Relaxed point defects in Hf4ZrC4 (I4/m)

Each is one defect in a periodic cell, named by the atoms that it adds and removes. Nearby atoms may have rearranged, and its site needn't be the most stable one. Unless it was free, the lattice is the bulk crystal's, which may come from another functional.

O in place of one C atom (C31Hf32OZr8), relaxed in r2SCAN:
72
Lattice="-7.398 7.398 0 7.398 0 9.2362 14.796 14.796 18.4723" pbc="T T T"
C -1.46 4.441 2.291
Hf -5.078 8.208 2.316
Hf 1.385 2.876 4.621
C 0.738 5.179 4.604
C -2.215 6.663 4.622
Zr 0 7.4 4.631
Hf -2.881 8.783 4.62
C 4.43 1.488 6.929
Zr 3.7 3.702 6.93
Hf 0.82 5.081 6.924
C 2.969 5.916 6.93
Hf 2.32 8.208 6.92
Hf -0.822 9.714 6.928
C -1.46 11.839 6.945
C 6.675 2.229 9.236
Hf 5.992 4.518 9.236
Hf 2.88 6.016 9.236
C 5.209 6.663 9.236
C 2.208 8.135 9.236
Hf 4.519 8.777 9.236
Hf 1.392 10.221 9.236
O 0.698 12.572 9.236
C 8.875 2.978 11.528
Hf 5.082 6.584 11.547
C 4.433 8.881 11.545
Zr 3.7 11.094 11.544
C 5.913 11.831 11.548
C 2.95 13.306 11.527
Hf 2.315 15.616 11.548
Hf 8.218 5.078 11.594
Hf 6.581 9.718 11.55
Hf 10.284 6.014 13.856
C 9.611 8.133 13.857
C 6.665 9.612 13.853
Hf 8.783 10.274 13.852
Hf 6.011 11.914 13.855
C 8.136 12.577 13.869
C 5.183 14.061 13.85
Hf 4.517 16.181 13.853
Hf 8.218 12.475 16.115
Hf 12.48 6.584 16.161
C 11.831 8.881 16.164
C 8.875 10.376 16.181
Zr 11.098 11.094 16.165
C 10.348 13.306 16.182
Hf 9.713 15.616 16.16
Hf 6.581 17.116 16.158
C 5.913 19.229 16.161
Zr 14.786 7.444 18.472
C 14.068 9.606 18.472
Hf 13.418 11.91 18.472
Hf 10.318 13.436 18.472
C 12.557 14.058 18.472
Zr 14.783 14.785 18.472
C 9.603 15.511 18.472
Hf 11.912 16.184 18.472
Hf 8.783 17.681 18.472
C 8.13 19.978 18.472
C 16.281 10.364 20.782
Hf 15.616 12.479 20.785
Hf 12.48 13.978 20.783
C 11.828 16.284 20.78
Hf 13.974 17.112 20.78
Zr 11.098 18.498 20.779
C 10.367 20.712 20.779
Hf 17.682 13.412 23.088
Zr 14.796 14.798 23.078
C 17.009 15.531 23.088
C 14.063 17.01 23.091
Hf 13.409 19.312 23.09
Hf 19.878 13.978 25.398
C 16.281 17.762 25.399
